Relaxed surfaces of Zn2WO4 (C2/c)

Miller indices refer to the conventional cell with roughly a = 7.9 Å, b = 10.9 Å, c = 4.8 Å, beta = 114.8°. A slab's termination, or an adsorbate's site, needn't be the most stable one. Unless it was free, the lattice is the bulk crystal's, which may come from another functional.

A (010) slab with H added as an adsorbate (1 H, 32 O, 8 W and 16 Zn atoms, net moment 1 μB), relaxed in r2SCAN+U with the first 18 atoms held:
57
Lattice="3.384 7.1732 0 -6.1996 7.1732 0 0 0 24.6588" pbc="T T F"
O -0.379 1.126 6.105
O 1.354 6.049 6.104
O -3.439 6.051 6.107
O -1.788 8.301 6.106
Zn 0.764 2.457 7.144
Zn 0.209 4.72 7.145
Zn -0.643 9.63 7.144
Zn -1.2 11.893 7.143
W -2.613 7.176 7.169
W 2.178 7.175 7.167
O -1.138 6.11 7.763
O -4.089 8.241 7.762
O 0.704 8.241 7.762
O -2.546 13.283 7.763
O -0.246 1.135 8.882
O -3.571 6.044 8.883
O 1.22 6.043 8.881
O -1.654 8.308 8.882
W -4.998 7.179 9.409
W -0.236 7.151 9.432
Zn -1.451 2.562 9.529
Zn -2.805 9.726 9.701
Zn -3.803 11.818 9.663
Zn -2.529 4.583 9.849
O -1.121 6.089 10.538
O -4.151 8.264 10.541
O -2.503 13.283 10.542
O 0.677 8.197 10.582
O -3.405 4.629 11.639
O 1.348 4.843 11.598
O -1.824 9.592 11.567
O -0.406 2.664 11.67
Zn 1.73 8.322 12.345
Zn 2.882 6.209 12.442
Zn -2.31 6.052 12.487
Zn -3.173 8.202 12.464
W 0.505 3.78 12.724
W -1.008 10.622 12.764
O -4.384 9.653 13.252
O -2.478 11.809 13.26
O -0.975 4.756 13.358
O 0.663 9.651 13.418
Zn -5.709 7.959 14.119
O 1.356 4.679 14.414
O -1.887 9.635 14.424
O -3.481 4.692 14.467
O -0.404 2.502 14.703
Zn -4.861 6.024 15.014
W -3.36 10.744 14.99
W -2.104 3.611 15.053
Zn -0.019 6.028 15.075
Zn -0.524 8.29 15.084
H 0.26 2.67 15.419
O -4.266 9.705 16.041
O -1.141 4.687 16.069
O -2.532 11.87 16.066
O 0.487 9.705 16.179

A (010) slab with H added as an adsorbate (1 H, 32 O, 8 W and 16 Zn atoms, net moment 1 μB), relaxed in r2SCAN+U with the first 18 atoms held:
57
Lattice="3.384 7.1732 0 -6.1996 7.1732 0 0 0 24.6588" pbc="T T F"
O -0.379 1.126 6.105
O 1.354 6.049 6.104
O -3.439 6.051 6.107
O -1.788 8.301 6.106
Zn 0.764 2.457 7.144
Zn 0.209 4.72 7.145
Zn -0.643 9.63 7.144
Zn -1.2 11.893 7.143
W -2.613 7.176 7.169
W 2.178 7.175 7.167
O -1.138 6.11 7.763
O -4.089 8.241 7.762
O 0.704 8.241 7.762
O -2.546 13.283 7.763
O -0.246 1.135 8.882
O -3.571 6.044 8.883
O 1.22 6.043 8.881
O -1.654 8.308 8.882
W -5.007 7.175 9.422
W -0.221 7.173 9.42
Zn -1.382 2.548 9.715
Zn -2.406 4.637 9.721
Zn -2.799 9.72 9.707
Zn -3.813 11.804 9.661
O -1.096 6.108 10.55
O 0.666 8.248 10.545
O -2.517 13.283 10.544
O -4.131 8.247 10.55
O 1.316 4.647 11.575
O -3.464 4.675 11.566
O -1.809 9.661 11.59
O -0.408 2.464 11.74
Zn 1.593 8.199 12.43
Zn -2.118 6.108 12.538
Zn 2.697 6.168 12.481
Zn -3.122 8.213 12.457
W -0.955 10.785 12.701
W 0.504 3.623 12.755
O -2.443 11.855 13.205
O -0.983 4.63 13.297
O -4.305 9.604 13.312
O 0.498 9.651 13.254
O -3.5 4.69 14.324
O 1.384 4.647 14.4
O -1.876 9.701 14.35
O -0.279 2.546 14.859
W -2.138 3.469 15.013
Zn -0.664 8.224 15.023
W -3.292 10.808 14.97
Zn -4.61 6.048 15.122
Zn -0.18 5.976 15.103
Zn -5.078 8.256 15.057
H 0.149 3.111 15.533
O -1.181 4.663 16.036
O -2.467 11.936 16.027
O 0.407 9.541 16.081
O -4.065 9.687 16.086

A (010) slab with H added as an adsorbate (1 H, 32 O, 8 W and 16 Zn atoms, net moment 1 μB), relaxed in r2SCAN+U with the first 18 atoms held:
57
Lattice="3.384 7.1732 0 -6.1996 7.1732 0 0 0 24.6588" pbc="T T F"
O -0.379 1.126 6.105
O 1.354 6.049 6.104
O -3.439 6.051 6.107
O -1.788 8.301 6.106
Zn 0.764 2.457 7.144
Zn 0.209 4.72 7.145
Zn -0.643 9.63 7.144
Zn -1.2 11.893 7.143
W -2.613 7.176 7.169
W 2.178 7.175 7.167
O -1.138 6.11 7.763
O -4.089 8.241 7.762
O 0.704 8.241 7.762
O -2.546 13.283 7.763
O -0.246 1.135 8.882
O -3.571 6.044 8.883
O 1.22 6.043 8.881
O -1.654 8.308 8.882
W -5.01 7.174 9.423
W -0.216 7.176 9.42
Zn -1.392 2.554 9.685
Zn -2.412 4.637 9.689
Zn -2.798 9.723 9.701
Zn -3.845 11.796 9.714
O -1.089 6.102 10.547
O 0.663 8.255 10.542
O -2.513 13.277 10.544
O -4.123 8.24 10.55
O -0.401 2.5 11.604
O 1.351 4.637 11.623
O -3.422 4.677 11.601
O -1.778 9.691 11.625
Zn -3.09 8.22 12.442
Zn 1.657 8.204 12.431
Zn -2.085 6.123 12.491
Zn 2.631 6.112 12.459
W -0.932 10.814 12.74
W 0.48 3.546 12.754
O -2.379 11.9 13.248
O -0.945 4.695 13.32
O -4.242 9.633 13.269
O 0.532 9.634 13.273
O -0.353 2.46 14.375
O -3.42 4.641 14.383
O 1.421 4.672 14.389
O -1.856 9.699 14.397
W -2.01 3.358 14.925
Zn -0.069 5.968 14.933
Zn -0.687 8.209 15.029
Zn -5.217 8.293 15.001
W -3.314 10.789 14.984
Zn -4.631 6.051 15.06
O -2.48 11.915 16.038
O -0.915 4.536 16.14
O 0.534 9.539 16.08
O -4.155 9.693 16.074
H -0.197 4.053 16.57

A (010) slab (32 O, 8 W and 16 Zn atoms), relaxed in r2SCAN+U with the first 18 atoms held:
56
Lattice="3.384 7.1732 0 -6.1996 7.1732 0 0 0 24.6588" pbc="T T F"
O -0.379 1.126 6.105
O 1.354 6.049 6.104
O -3.439 6.051 6.107
O -1.788 8.301 6.106
Zn 0.764 2.457 7.144
Zn 0.209 4.72 7.145
Zn -0.643 9.63 7.144
Zn -1.2 11.893 7.143
W -2.613 7.176 7.169
W 2.178 7.175 7.167
O -1.138 6.11 7.763
O -4.089 8.241 7.762
O 0.704 8.241 7.762
O -2.546 13.283 7.763
O -0.246 1.135 8.882
O -3.571 6.044 8.883
O 1.22 6.043 8.881
O -1.654 8.308 8.882
W -5.009 7.175 9.421
W -0.217 7.175 9.421
Zn -1.396 2.549 9.697
Zn -2.423 4.63 9.7
Zn -2.804 9.722 9.694
Zn -3.829 11.804 9.701
O -1.097 6.103 10.545
O -4.128 8.248 10.546
O 0.664 8.247 10.546
O -2.506 13.276 10.545
O -0.396 2.516 11.615
O -3.427 4.661 11.614
O 1.365 4.662 11.615
O -1.804 9.69 11.615
Zn -2.105 6.136 12.468
Zn 2.686 6.136 12.467
Zn -3.129 8.219 12.456
Zn 1.661 8.218 12.46
W 0.484 3.59 12.739
W -0.924 10.764 12.74
O -0.954 4.72 13.278
O -4.278 9.632 13.28
O 0.514 9.632 13.28
O -2.362 11.894 13.277
O -0.437 2.524 14.398
O -3.387 4.657 14.398
O 1.405 4.656 14.397
O -1.845 9.698 14.399
W -1.912 3.59 14.991
Zn -4.735 6.045 15.02
Zn 0.059 6.046 15.02
Zn -5.289 8.309 15.019
Zn -0.497 8.309 15.015
W -3.32 10.762 14.991
O -1.086 4.715 16.053
O -4.147 9.64 16.056
O 0.645 9.639 16.054
O -2.494 11.888 16.054
